Relaxed point defects in Y6WO12 (R-3)

Each is one defect in a periodic cell, named by the atoms that it adds and removes. Nearby atoms may have rearranged, and its site needn't be the most stable one. Unless it was free, the lattice is the bulk crystal's, which may come from another functional.

Y in place of one O atom (O47W4Y25, charge +5), loosely relaxed in r2SCAN:
76
Lattice="-4.8807 -8.4536 0 4.8807 -8.4536 0 0 -5.6357 12.4326" pbc="T T T"
Y -2.281 -10.835 0.147
Y 1.487 -9.392 0.31
O -1.221 -12.871 0.493
O -0.747 -9.368 0.612
O 2.224 -11.451 0.882
O 0.43 -1.825 0.986
O -3.732 -7.588 1.247
Y -0.6 -14.792 1.348
O 3.448 -8.401 1.304
O 0.265 -4.946 1.366
O -1.02 -6.983 2.153
O -2.132 -10.908 2.412
O 2.329 -6.132 2.489
O 1.171 -9.681 2.577
O 0.505 -13.442 2.718
Y -0.879 -9.135 2.869
W 0.198 -5.673 3.049
Y 2.049 -11.648 3.073
Y -1.606 -12.701 3.285
Y -2.957 -6.624 3.303
Y -4.105 -10.404 3.351
Y 2.521 -8.275 3.405
O 3.542 -10.239 3.782
O -2.844 -8.686 3.816
O -1.398 -5.019 3.796
O 1.059 -4.266 4.006
O 0.571 -7.171 4.126
O -0.603 -9.949 5.034
O 1.56 -11.703 5.285
O 1.226 -15.131 5.419
O -1.173 -12.617 5.369
O 3.023 -8.059 5.525
O -4.126 -10.324 5.614
Y 3.432 -10.252 6.044
Y -2.626 -8.788 6.027
Y -0.73 -14.676 6.304
W -0.034 -11.21 6.303
Y 0.889 -7.648 6.43
Y 2.549 -13.667 6.527
Y -3.466 -12.28 6.489
O -1.232 -7.208 6.733
O -2.811 -14.343 6.891
O 4.065 -12.179 6.919
O 1.035 -9.93 7.169
O -1.638 -10.859 7.293
O 0.474 -12.765 7.372
O -1.197 -18.015 8.231
O 1.508 -17.009 8.224
O -0.414 -15.198 8.465
O -3.655 -12.549 8.712
O 0.749 -7.472 8.67
O 2.763 -13.88 8.762
Y -1.425 -7.475 9.024
Y -2.591 -14.447 9.17
Y 4.038 -12.021 9.191
W -0.074 -16.926 9.272
Y 1.447 -9.417 9.417
Y -2.298 -10.993 9.528
Y 0.785 -13.334 9.583
O -0.833 -9.413 9.921
O 0.415 -18.69 10.048
O 1.987 -11.491 9.96
O -1.295 -12.873 10.084
O -1.649 -16.53 10.3
O 0.956 -16.276 10.803
O 3.718 -15.369 11.351
O -3.266 -14.505 11.435
O 4.272 -12.688 11.65
O 1.247 -9.41 11.593
O -2.263 -10.931 11.844
O 0.787 -13.141 11.864
Y 0.82 -18.206 12.109
Y 1.889 -11.333 12.149
Y -0.822 -9.184 12.171
Y -1.508 -13 12.32
W 0.025 -5.941 12.367

Y in place of one O atom (O47W4Y25, charge +2, atomic moments summing to 0.9 μB), loosely relaxed in r2SCAN:
76
Lattice="-4.8807 -8.4536 0 4.8807 -8.4536 0 0 -5.6357 12.4326" pbc="T T T"
W 4.862 -8.45 0.037
Y 0.89 -13.44 0.21
Y -2.323 -10.864 0.239
Y 1.429 -9.477 0.199
O -1.177 -12.81 0.578
O 2.015 -11.538 0.586
O -0.781 -9.375 0.602
O 3.256 -8.112 1.044
O -3.785 -7.25 1.056
O 0.499 -1.534 1.074
O -1.05 -6.867 2.042
O 1.621 -5.892 2.065
O -0.518 -4.069 2.081
O 1.25 -9.673 2.436
O 0.825 -13.19 2.477
O -2.051 -10.983 2.471
Y -1.363 -13 2.818
Y 2.292 -11.633 2.906
Y -0.81 -9.121 2.898
W 0.033 -5.64 3.068
Y 1.454 -15.173 3.291
Y -4.066 -10.627 3.33
Y 2.578 -8.138 3.275
O -0.805 -15.021 3.606
O 3.635 -10.053 3.74
O -2.813 -8.75 3.772
O 0.525 -7.175 4.135
O -1.649 -5.369 4.084
O 1.002 -4.436 4.216
O -1.05 -12.469 5.079
O 1.764 -11.657 5.212
O -0.418 -9.678 5.178
O -4.111 -10.35 5.602
O 2.787 -8.166 5.556
O 1.105 -15.376 5.665
Y -1.012 -14.654 5.72
Y 3.462 -10.186 6.015
Y -2.428 -9.045 5.974
Y 2.69 -13.523 6.17
W 0.036 -11.338 6.244
Y 0.773 -7.806 6.374
Y -3.452 -12.293 6.45
O -2.84 -14.369 6.859
O 4.107 -12.158 6.907
O -1.374 -7.251 6.881
O 0.459 -13.141 7.23
O -1.69 -10.973 7.204
O 1.063 -10.163 7.334
Y 1.181 -15.33 7.804
O -1.154 -18.156 8.409
O 1.759 -17.275 8.431
O 0.833 -7.539 8.637
O 2.708 -13.881 8.711
O -3.639 -12.486 8.707
Y -2.66 -14.373 9.136
Y 4.082 -11.959 9.16
Y -1.196 -7.426 9.24
Y -2.256 -10.869 9.478
Y 1.478 -9.455 9.55
W -0.17 -17.058 9.61
Y 0.846 -13.082 9.719
O -1.256 -12.901 9.948
O -0.695 -9.401 9.967
O 2.143 -11.453 10.051
O 0.779 -15.495 10.194
O 0.62 -18.649 10.338
O -1.755 -16.405 10.3
O -0.534 -21.021 11.406
O 3.751 -15.335 11.421
O -3.344 -14.414 11.374
O -1.982 -11 11.803
O 1.276 -9.628 11.836
O 0.789 -13.078 11.888
Y -1.471 -13.064 12.241
Y 2.345 -11.582 12.302
Y -0.818 -9.145 12.261

Y in place of one O atom (O47W4Y25, charge +4, atomic moments summing to 0.9 μB), loosely relaxed in r2SCAN:
76
Lattice="-4.8807 -8.4536 0 4.8807 -8.4536 0 0 -5.6357 12.4326" pbc="T T T"
Y -2.31 -10.809 0.146
Y 1.508 -9.395 0.305
O -1.24 -12.869 0.544
O -0.741 -9.365 0.615
O 2.207 -11.466 0.891
O 0.438 -1.865 1.007
Y -0.586 -14.872 1.307
O 3.398 -8.446 1.338
O -3.654 -7.603 1.283
O 0.248 -4.928 1.374
O -1.003 -6.979 2.158
O -2.122 -10.906 2.424
O 2.301 -6.148 2.46
O 1.161 -9.702 2.597
O 0.522 -13.452 2.688
Y -0.88 -9.139 2.863
W 0.207 -5.673 3.046
Y 2.052 -11.661 3.07
Y -1.593 -12.737 3.214
Y -4.101 -10.396 3.33
Y -2.963 -6.63 3.292
Y 2.519 -8.285 3.405
O 3.542 -10.25 3.792
O -2.832 -8.687 3.834
O -1.392 -5.035 3.816
O 1.068 -4.26 4
O 0.578 -7.171 4.131
O -0.592 -9.92 5.049
O -1.149 -12.612 5.322
O 1.564 -11.706 5.283
O 1.223 -15.133 5.424
O 3.025 -8.06 5.53
O -4.126 -10.319 5.62
Y 3.437 -10.255 6.049
Y -2.625 -8.784 6.039
Y -0.734 -14.665 6.299
W -0.038 -11.214 6.288
Y 0.889 -7.651 6.436
Y 2.55 -13.667 6.527
Y -3.469 -12.28 6.478
O -1.228 -7.201 6.737
O -2.812 -14.339 6.885
O 4.07 -12.184 6.913
O 1.038 -9.939 7.165
O -1.641 -10.876 7.279
O 0.465 -12.768 7.364
O -1.191 -18.012 8.226
O 1.52 -17.005 8.238
O -0.42 -15.196 8.464
O -3.654 -12.542 8.706
O 0.754 -7.47 8.668
O 2.754 -13.87 8.75
Y -1.417 -7.455 9.067
Y -2.598 -14.438 9.198
Y 4.037 -12.027 9.219
W -0.074 -16.923 9.279
Y 1.449 -9.421 9.413
Y -2.302 -10.979 9.529
Y 0.786 -13.328 9.586
O 1.978 -11.488 9.95
O -0.824 -9.415 9.9
O 0.412 -18.684 10.052
O -1.287 -12.853 10.071
O -1.651 -16.541 10.3
O 0.939 -16.28 10.81
O 3.656 -15.367 11.361
O -3.223 -14.481 11.437
O 4.248 -12.633 11.583
O 1.247 -9.416 11.583
O -2.267 -10.917 11.837
O 0.788 -13.139 11.862
Y 0.797 -18.22 12.129
Y 1.891 -11.328 12.157
Y -0.819 -9.127 12.159
Y -1.527 -13.001 12.315
W 0.025 -5.905 12.402

W in place of one O atom (O47W5Y24, charge +2, atomic moments summing to 1.9 μB), loosely relaxed in r2SCAN:
76
Lattice="-4.8807 -8.4536 0 4.8807 -8.4536 0 0 -5.6357 12.4326" pbc="T T T"
Y 0.853 -13.39 0.161
Y -2.306 -10.865 0.234
Y 1.428 -9.451 0.179
O -1.209 -12.816 0.612
O 2.024 -11.506 0.584
O -0.776 -9.369 0.612
O 3.273 -8.105 1.026
O -3.761 -7.211 1.016
O 0.511 -1.504 1.084
O -1.084 -6.876 2.064
O 1.633 -5.919 2.103
O -0.521 -4.106 2.06
O 1.262 -9.659 2.445
O 0.814 -13.164 2.452
O -2.035 -10.986 2.495
Y -1.369 -13.031 2.854
Y 2.298 -11.635 2.864
Y -0.802 -9.118 2.889
W 0.022 -5.648 3.098
Y 1.492 -15.148 3.186
Y -4.042 -10.605 3.34
Y 2.608 -8.124 3.272
O -0.717 -15.047 3.659
O 3.637 -10.096 3.741
O -2.805 -8.702 3.81
O 0.511 -7.212 4.132
O -1.665 -5.37 4.103
O 0.974 -4.433 4.221
O -1.111 -12.499 5.122
O 1.642 -11.698 5.244
O -0.422 -9.831 5.177
O 2.806 -8.209 5.533
O -4.08 -10.355 5.613
Y -0.985 -14.715 5.821
O 1.123 -15.453 5.961
Y 3.482 -10.231 5.998
Y -2.466 -8.957 6.021
W 0.012 -11.359 6.235
Y 2.685 -13.654 6.264
Y -3.443 -12.313 6.444
Y 0.84 -7.808 6.413
O -2.859 -14.385 6.847
O -1.22 -7.239 6.794
O 4.108 -12.195 6.874
O 0.421 -13.125 7.238
O -1.612 -11 7.246
O 1.01 -10.216 7.369
W 0.958 -15.297 7.972
O -1.214 -18.206 8.309
O 1.723 -17.173 8.285
O 2.628 -13.875 8.601
O -3.631 -12.485 8.701
O 0.829 -7.527 8.669
Y -2.589 -14.407 9.125
Y 4.077 -11.933 9.132
Y -1.293 -7.407 9.152
W -0.163 -16.983 9.334
Y -2.282 -10.883 9.537
Y 1.462 -9.446 9.569
Y 0.819 -13.089 9.737
O -0.746 -9.378 9.95
O -1.281 -12.853 9.991
O 0.998 -15.462 10.13
O 2.151 -11.454 10.061
O 0.583 -18.53 10.305
O -1.68 -16.433 10.292
O -0.507 -20.994 11.39
O 3.798 -15.302 11.377
O -3.306 -14.426 11.381
O -2.004 -10.973 11.811
O 1.266 -9.613 11.832
O 0.766 -13.057 11.921
Y -0.821 -9.127 12.238
Y -1.499 -13.044 12.27
Y 2.337 -11.581 12.307
W 4.874 -14.087 12.424

W in place of one O atom (O47W5Y24, charge +4), loosely relaxed in r2SCAN:
76
Lattice="-4.8807 -8.4536 0 4.8807 -8.4536 0 0 -5.6357 12.4326" pbc="T T T"
W -0.007 -16.879 0.041
Y 0.869 -13.379 0.231
Y -2.29 -10.888 0.244
Y 1.466 -9.417 0.244
O -1.208 -12.843 0.617
O 2.015 -11.499 0.606
O -0.766 -9.375 0.589
O -3.77 -7.214 1.026
O 3.29 -8.046 1.059
O 0.516 -1.507 1.065
O -1.072 -6.871 2.048
O 1.616 -5.947 2.108
O -0.514 -4.076 2.088
O 0.808 -13.172 2.475
O -2.034 -11 2.488
O 1.27 -9.618 2.45
Y -1.378 -13.046 2.879
Y 2.283 -11.62 2.879
Y -0.811 -9.125 2.854
W 0.02 -5.649 3.09
Y 1.482 -15.159 3.212
Y -4.065 -10.639 3.299
Y 2.596 -8.088 3.316
O -0.713 -15.041 3.739
O 3.634 -10.057 3.735
O -2.81 -8.725 3.781
O -1.69 -5.359 4.088
O 0.461 -7.183 4.185
O 0.986 -4.449 4.22
O -1.089 -12.507 5.147
O 1.656 -11.653 5.216
O -0.395 -9.804 5.162
O -4.091 -10.388 5.588
O 2.76 -8.198 5.598
Y -0.936 -14.728 5.901
Y 3.475 -10.225 5.947
Y -2.431 -9.074 5.921
O 1.148 -15.494 5.962
Y 2.622 -13.571 6.189
W 0.019 -11.337 6.226
Y -3.443 -12.33 6.426
Y 0.793 -7.779 6.403
O -2.838 -14.381 6.902
O 4.086 -12.216 6.874
O -1.455 -7.31 6.975
O 0.508 -13.066 7.206
O -1.6 -11.019 7.23
O 0.998 -10.211 7.382
W 1.33 -15.487 7.932
O 1.648 -17.365 8.221
O -1.175 -18.15 8.251
O 2.588 -13.938 8.632
O 0.869 -7.525 8.65
O -3.656 -12.437 8.718
Y 4.035 -12.013 9.096
Y -2.645 -14.346 9.168
W -0.159 -17.06 9.329
Y -1.114 -7.353 9.314
Y -2.266 -10.871 9.537
Y 1.463 -9.448 9.572
Y 0.793 -13.018 9.65
O 0.796 -15.35 9.87
O -1.289 -12.843 9.952
O 2.171 -11.439 10.021
O -0.74 -9.36 9.956
O -1.65 -16.447 10.246
O 0.644 -18.351 10.395
O -0.509 -21.025 11.345
O -3.347 -14.436 11.359
O 3.703 -15.309 11.468
O 0.781 -13.077 11.841
O -2.01 -10.978 11.801
O 1.27 -9.618 11.814
Y -1.469 -13.047 12.253
Y 2.339 -11.593 12.295
Y -0.82 -9.137 12.284

W in place of one O atom (O47W5Y24, charge +6), loosely relaxed in r2SCAN:
76
Lattice="-4.8807 -8.4536 0 4.8807 -8.4536 0 0 -5.6357 12.4326" pbc="T T T"
Y 0.892 -13.397 0.207
Y 1.453 -9.422 0.171
Y -2.308 -10.869 0.28
O -1.185 -12.8 0.606
O 2.03 -11.489 0.578
O -0.788 -9.333 0.578
O 3.28 -8.058 0.979
O -3.715 -7.21 0.977
O 0.533 -1.467 1.059
O -1.069 -6.78 2.001
O -0.486 -4.019 2.043
O 1.656 -5.858 2.065
O 1.263 -9.638 2.423
O 0.825 -13.144 2.46
O -1.985 -10.952 2.552
Y -1.337 -13.005 2.822
Y 2.303 -11.6 2.825
Y -0.774 -9.027 2.794
W 0.061 -5.576 3.004
Y 1.518 -15.129 3.108
Y 2.619 -8.12 3.204
Y -4.041 -10.572 3.29
O -0.704 -15.039 3.655
O 3.632 -10.068 3.733
O -2.742 -8.648 3.816
O 0.508 -7.172 4.036
O -1.674 -5.313 4.057
O 0.993 -4.401 4.208
O -0.908 -12.578 5.287
O 1.638 -11.637 5.393
O -0.211 -9.598 5.362
O -4.091 -10.284 5.574
O 2.725 -8.223 5.556
Y -1.081 -14.808 5.766
Y 3.543 -10.186 5.935
Y -2.419 -8.966 5.94
O 1.038 -15.49 6.083
Y 2.799 -13.606 6.142
W -0.043 -11.224 6.19
Y 0.767 -7.556 6.247
Y -3.479 -12.234 6.414
O -2.927 -14.288 6.751
O -1.319 -7.165 6.835
O 4.071 -12.158 6.962
O -1.735 -10.872 7.077
O 0.704 -11.275 7.856
W 1.084 -15.474 7.966
O -0.454 -14.45 8.005
O -1.072 -17.973 8.273
O 1.842 -17.161 8.293
O 2.302 -14.094 8.492
O 0.963 -7.624 8.524
O -3.581 -12.425 8.665
Y -2.584 -14.333 9.059
Y 4.213 -11.779 9.201
Y -1.05 -7.354 9.197
Y -2.191 -10.862 9.508
W -0.165 -17.017 9.6
Y 1.459 -9.504 9.607
Y 0.764 -12.963 9.682
O -0.71 -9.309 9.911
O -1.308 -12.814 9.993
O 0.9 -15.534 10.142
O 2.274 -11.466 10.051
O 0.607 -18.541 10.331
O -1.698 -16.441 10.374
O -3.362 -14.429 11.277
O -0.443 -20.946 11.371
O 3.76 -15.265 11.355
O 0.779 -13.046 11.831
O -1.99 -10.919 11.753
O 1.279 -9.615 11.791
Y -1.491 -13.008 12.228
Y -0.814 -9.09 12.237
Y 2.386 -11.61 12.296
W -4.858 -14.062 12.394

W in place of one O atom (O47W5Y24, charge +8), loosely relaxed in r2SCAN:
76
Lattice="-4.8807 -8.4536 0 4.8807 -8.4536 0 0 -5.6357 12.4326" pbc="T T T"
Y 0.712 -13.525 0.014
Y -2.367 -10.884 0.148
Y 1.427 -9.559 0.214
O -1.275 -12.908 0.63
O -0.78 -9.452 0.609
O 1.902 -11.693 0.771
O 3.227 -8.08 1.023
O -3.855 -7.154 1.026
O 0.405 -1.461 1.172
O 1.505 -6.038 1.99
O -1.042 -6.985 2.098
O -0.568 -4.086 2.159
O -2.199 -10.968 2.414
O 1.274 -9.635 2.498
Y -1.874 -13.013 2.688
Y -0.835 -9.264 2.812
Y 2.327 -11.541 2.902
O 0.663 -13.223 3.038
Y -3.045 -6.85 2.998
Y 2.506 -7.991 3.09
W -0.01 -5.661 3.166
Y -4.144 -10.569 3.355
O -2.829 -8.759 3.857
O 3.523 -9.818 4.005
O 1.099 -4.425 4.101
O 0.653 -7.126 4.245
O -1.58 -5.421 4.184
O -1.133 -14.708 4.256
W 0.138 -13.459 4.799
O -1.226 -12.209 4.946
O 1.453 -11.836 5.101
O -0.387 -9.692 5.192
O 1.094 -14.999 5.353
O -4.063 -10.516 5.646
Y -2.565 -9.015 6.035
Y 3.549 -10.485 6.109
W 0.006 -11.054 6.325
Y -3.369 -12.534 6.391
Y 2.752 -13.891 6.496
Y 0.754 -7.797 6.496
Y -0.694 -15.582 6.727
O -2.626 -14.68 6.791
O 0.243 -13.049 6.787
O -1.286 -7.389 6.789
O 4.154 -12.352 6.856
O -1.548 -10.938 7.269
O 1.22 -10.134 7.27
O -1.172 -17.465 7.736
O 1.382 -16.996 8.058
O -3.587 -12.632 8.591
O -0.438 -15.092 8.708
O 2.747 -13.926 8.676
O 0.688 -7.551 8.694
Y -2.624 -14.518 9.235
Y 4.086 -12.216 9.206
Y -1.521 -7.521 9.164
W 0.015 -16.941 9.427
Y 0.787 -13.362 9.578
Y -2.304 -11.06 9.566
Y 1.332 -9.493 9.638
O 2.077 -11.522 9.85
O -0.875 -9.462 9.936
O -1.285 -12.892 10
O 0.374 -18.665 10.069
O -1.635 -16.747 10.307
O 1.17 -16.042 10.502
O -0.522 -21.024 11.389
O 3.771 -15.354 11.415
O -3.297 -14.502 11.464
O 0.805 -13.263 11.746
O -2.124 -11.052 11.792
O 1.167 -9.683 11.847
Y -1.418 -13.1 12.229
Y 2.251 -11.676 12.159
Y -0.936 -9.25 12.256
W 4.828 -14.171 12.429

W in place of one O atom (O47W5Y24, charge +3, atomic moments summing to 0.9 μB), loosely relaxed in r2SCAN:
76
Lattice="-4.8807 -8.4536 0 4.8807 -8.4536 0 0 -5.6357 12.4326" pbc="T T T"
Y 0.858 -13.407 0.197
Y 1.427 -9.438 0.212
Y -2.313 -10.876 0.264
O -1.207 -12.828 0.613
O 2.01 -11.505 0.572
O -0.781 -9.368 0.617
O 3.276 -8.09 1.022
O -3.761 -7.219 1
O 0.499 -1.505 1.079
O -1.085 -6.873 2.053
O 1.631 -5.917 2.106
O -0.525 -4.1 2.063
O 1.269 -9.645 2.445
O 0.822 -13.169 2.453
O -2.034 -10.989 2.508
Y -1.358 -13.031 2.857
Y 2.297 -11.626 2.863
Y -0.799 -9.113 2.89
W 0.021 -5.647 3.088
Y 1.496 -15.164 3.164
Y -4.045 -10.606 3.339
Y 2.614 -8.107 3.278
O -0.706 -15.037 3.679
O 3.641 -10.077 3.737
O -2.796 -8.706 3.823
O 0.501 -7.207 4.131
O -1.686 -5.38 4.093
O 0.942 -4.437 4.236
O -1.112 -12.482 5.123
O 1.657 -11.664 5.211
O -0.393 -9.806 5.184
O 2.801 -8.19 5.544
O -4.084 -10.36 5.618
Y -0.988 -14.687 5.832
O 1.082 -15.541 5.999
Y 3.48 -10.208 5.973
Y -2.44 -9.001 6.016
Y 2.68 -13.604 6.221
W 0.031 -11.347 6.223
Y -3.453 -12.311 6.441
Y 0.828 -7.788 6.39
O -1.26 -7.232 6.812
O -2.863 -14.375 6.852
O 4.073 -12.177 6.92
O 0.478 -13.114 7.168
O -1.599 -11.003 7.239
O 1.028 -10.248 7.388
W 1.06 -15.328 7.927
O -1.125 -18.04 8.254
O 1.723 -17.209 8.33
O 2.519 -13.966 8.594
O -3.631 -12.48 8.7
O 0.85 -7.538 8.657
Y -2.605 -14.393 9.124
Y 4.111 -11.878 9.156
Y -1.245 -7.427 9.16
W -0.137 -16.997 9.452
Y -2.266 -10.886 9.53
Y 1.457 -9.443 9.585
Y 0.796 -13.062 9.702
O -0.73 -9.388 9.95
O -1.29 -12.855 9.973
O 2.169 -11.448 10.024
O 0.897 -15.48 10.117
O 0.547 -18.574 10.314
O -1.657 -16.477 10.373
O -0.513 -21.009 11.368
O 3.772 -15.309 11.374
O -3.319 -14.438 11.365
O -2.014 -10.975 11.795
O 1.262 -9.624 11.835
O 0.768 -13.065 11.882
Y -0.826 -9.134 12.249
Y -1.5 -13.051 12.262
Y 2.335 -11.589 12.301
W 4.865 -14.096 12.418

W in place of one O atom (O47W5Y24, charge +1, atomic moments summing to 1 μB), loosely relaxed in r2SCAN:
76
Lattice="-4.8807 -8.4536 0 4.8807 -8.4536 0 0 -5.6357 12.4326" pbc="T T T"
W 0.004 -16.898 0.008
Y 0.845 -13.391 0.129
Y 1.431 -9.468 0.142
Y -2.299 -10.87 0.204
O -1.215 -12.822 0.619
O 2.022 -11.513 0.591
O -0.77 -9.375 0.599
O 3.265 -8.122 1.03
O -3.774 -7.218 1.048
O 0.528 -1.513 1.085
O -1.079 -6.873 2.058
O 1.626 -5.93 2.101
O -0.528 -4.103 2.072
O 1.248 -9.674 2.447
O 0.804 -13.162 2.466
O -2.031 -10.984 2.484
Y -1.383 -13.034 2.857
Y 2.289 -11.639 2.875
Y -0.812 -9.117 2.879
W 0.011 -5.649 3.111
Y 1.478 -15.135 3.232
Y -4.042 -10.611 3.332
Y 2.587 -8.132 3.257
O -0.74 -15.056 3.642
O 3.635 -10.097 3.732
O -2.811 -8.701 3.794
O 0.501 -7.218 4.134
O -1.651 -5.371 4.126
O 1.008 -4.436 4.205
O -1.098 -12.522 5.126
O -0.45 -9.839 5.173
O 1.635 -11.697 5.265
O 2.778 -8.22 5.51
O -4.069 -10.355 5.597
Y -0.991 -14.758 5.808
O 1.129 -15.4 5.895
Y 3.498 -10.228 6.012
Y -2.494 -8.922 6.025
W -0.001 -11.356 6.241
Y 2.681 -13.67 6.335
Y -3.437 -12.318 6.448
Y 0.831 -7.813 6.433
O -2.859 -14.397 6.84
O 4.133 -12.185 6.842
O -1.221 -7.231 6.786
O -1.622 -10.995 7.244
O 0.398 -13.112 7.285
O 0.991 -10.195 7.367
W 0.847 -15.327 7.98
O -1.245 -18.256 8.302
O 1.752 -17.156 8.28
O 2.777 -13.792 8.644
O -3.608 -12.489 8.693
O 0.819 -7.518 8.672
Y -2.558 -14.425 9.129
Y 4.101 -11.922 9.144
W -0.182 -16.954 9.246
Y -1.318 -7.374 9.165
Y -2.298 -10.866 9.544
Y 1.461 -9.44 9.57
Y 0.859 -13.101 9.712
O -1.258 -12.844 9.991
O -0.752 -9.365 9.963
O 1.085 -15.472 10.11
O 2.146 -11.444 10.075
O 0.574 -18.553 10.317
O -1.714 -16.43 10.266
O -0.509 -20.991 11.415
O 3.812 -15.308 11.395
O -3.296 -14.402 11.389
O -1.997 -10.977 11.827
O 1.26 -9.62 11.847
O 0.778 -13.075 11.913
Y -0.821 -9.122 12.237
Y -1.478 -13.041 12.25
Y 2.331 -11.589 12.306

W in place of one O atom (O47W5Y24, charge +5, atomic moments summing to 0.9 μB), loosely relaxed in r2SCAN:
76
Lattice="-4.8807 -8.4536 0 4.8807 -8.4536 0 0 -5.6357 12.4326" pbc="T T T"
W -4.84 -8.41 0.005
Y 0.878 -13.384 0.218
Y -2.272 -10.877 0.25
Y 1.474 -9.42 0.161
O -1.203 -12.832 0.63
O 2.019 -11.493 0.6
O -0.779 -9.325 0.576
O 3.293 -8.041 1.019
O -3.735 -7.189 1.017
O -4.307 -9.924 1.064
O -1.056 -6.781 1.996
O 1.637 -5.907 2.066
O -0.49 -4.01 2.062
O 1.253 -9.623 2.427
O 0.806 -13.141 2.488
O -1.971 -10.965 2.544
Y -1.369 -13.031 2.85
Y 2.286 -11.589 2.834
Y -0.794 -9.034 2.779
W 0.052 -5.585 3.013
Y 1.478 -15.114 3.191
Y 2.589 -8.1 3.241
Y -4.046 -10.593 3.26
O -0.731 -15.047 3.706
O 3.629 -10.046 3.721
O -2.762 -8.665 3.775
O 0.458 -7.149 4.096
O -1.66 -5.3 4.06
O 1.05 -4.406 4.176
O -0.871 -12.611 5.299
O -0.231 -9.597 5.343
O 1.649 -11.618 5.369
O -4.097 -10.314 5.528
O 2.666 -8.233 5.594
O 1.148 -15.368 5.95
Y -1.038 -14.85 5.863
Y 3.543 -10.185 5.928
Y -2.457 -8.989 5.907
Y 2.755 -13.556 6.141
W -0.048 -11.216 6.181
Y 0.725 -7.555 6.316
Y -3.473 -12.25 6.408
O -2.932 -14.302 6.758
O 4.103 -12.148 6.908
O -1.448 -7.275 7.003
O -1.728 -10.905 7.055
O 0.713 -11.202 7.829
W 1.291 -15.513 7.902
O -0.339 -14.43 8.035
O -1.168 -17.992 8.24
O 1.638 -17.385 8.2
O 2.382 -13.908 8.426
O 0.938 -7.563 8.568
O -3.591 -12.435 8.66
Y -2.513 -14.333 9.056
Y 4.167 -11.82 9.162
Y -1.073 -7.265 9.305
W -0.108 -17.04 9.474
Y -2.233 -10.83 9.505
Y 0.762 -12.98 9.615
Y 1.468 -9.463 9.607
O -0.736 -9.27 9.92
O -1.31 -12.765 10.001
O 1.083 -15.627 10.071
O 2.25 -11.44 10.051
O 0.566 -18.57 10.323
O -1.613 -16.415 10.343
O -3.357 -14.411 11.298
O -0.466 -20.991 11.352
O 3.746 -15.285 11.46
O 0.789 -13.076 11.798
O -2.006 -10.912 11.772
O 1.277 -9.599 11.795
Y -1.474 -13.001 12.212
Y -0.817 -9.096 12.246
Y 2.371 -11.617 12.274

W in place of one O atom (O47W5Y24, charge +7, atomic moments summing to 0.9 μB), loosely relaxed in r2SCAN:
76
Lattice="-4.8807 -8.4536 0 4.8807 -8.4536 0 0 -5.6357 12.4326" pbc="T T T"
Y 0.716 -13.518 0.021
Y -2.355 -10.908 0.155
Y 1.428 -9.545 0.208
O -0.782 -9.455 0.6
O -1.272 -12.923 0.657
O 1.904 -11.677 0.749
O 3.231 -8.079 1.022
O -3.859 -7.158 1.037
O 0.411 -1.471 1.168
O 1.511 -6.038 1.998
O -1.066 -6.984 2.098
O -0.589 -4.1 2.155
O -2.188 -10.979 2.415
O 1.282 -9.61 2.487
Y -1.858 -13.029 2.747
Y -0.834 -9.257 2.814
Y 2.334 -11.509 2.898
O 0.706 -13.166 3.049
Y -3.082 -6.85 3.036
Y 2.535 -7.965 3.104
W -0.019 -5.675 3.168
Y -4.134 -10.573 3.36
O -2.827 -8.773 3.841
O 3.539 -9.805 3.989
O 1.074 -4.425 4.101
O 0.658 -7.141 4.235
O -1.563 -5.459 4.21
O -1.096 -14.72 4.258
W 0.205 -13.397 4.825
O -1.274 -12.19 4.963
O 1.587 -11.785 5.135
O -0.411 -9.673 5.164
O 1.098 -15.048 5.372
O -4.078 -10.516 5.641
Y -2.577 -9.013 6.033
Y 3.503 -10.497 6.098
W -0.023 -11.095 6.256
Y -3.372 -12.524 6.392
Y 2.72 -13.881 6.501
Y 0.725 -7.825 6.491
Y -0.727 -15.571 6.652
O -2.661 -14.685 6.788
O 0.293 -13.07 6.832
O -1.302 -7.387 6.803
O 4.149 -12.345 6.873
O 1.184 -10.126 7.241
O -1.55 -10.925 7.279
O -1.142 -17.467 7.72
O 1.429 -17.063 8.104
O -3.589 -12.635 8.599
O -0.439 -15.102 8.66
O 2.757 -13.927 8.693
O 0.682 -7.556 8.699
Y -2.622 -14.531 9.219
Y 4.086 -12.216 9.205
Y -1.524 -7.523 9.163
W 0.01 -16.932 9.401
Y 0.783 -13.379 9.569
Y -2.307 -11.054 9.55
Y 1.32 -9.508 9.612
O 2.077 -11.531 9.853
O -1.289 -12.9 9.996
O -0.878 -9.459 9.954
O 0.371 -18.645 10.097
O -1.648 -16.751 10.289
O 1.138 -15.982 10.479
O -0.517 -21.024 11.392
O 3.767 -15.354 11.421
O -3.299 -14.503 11.46
O 0.794 -13.248 11.751
O -2.124 -11.055 11.791
O 1.172 -9.689 11.84
Y -1.43 -13.103 12.227
Y 2.253 -11.675 12.165
Y -0.932 -9.253 12.255
W -0.047 -5.719 12.429
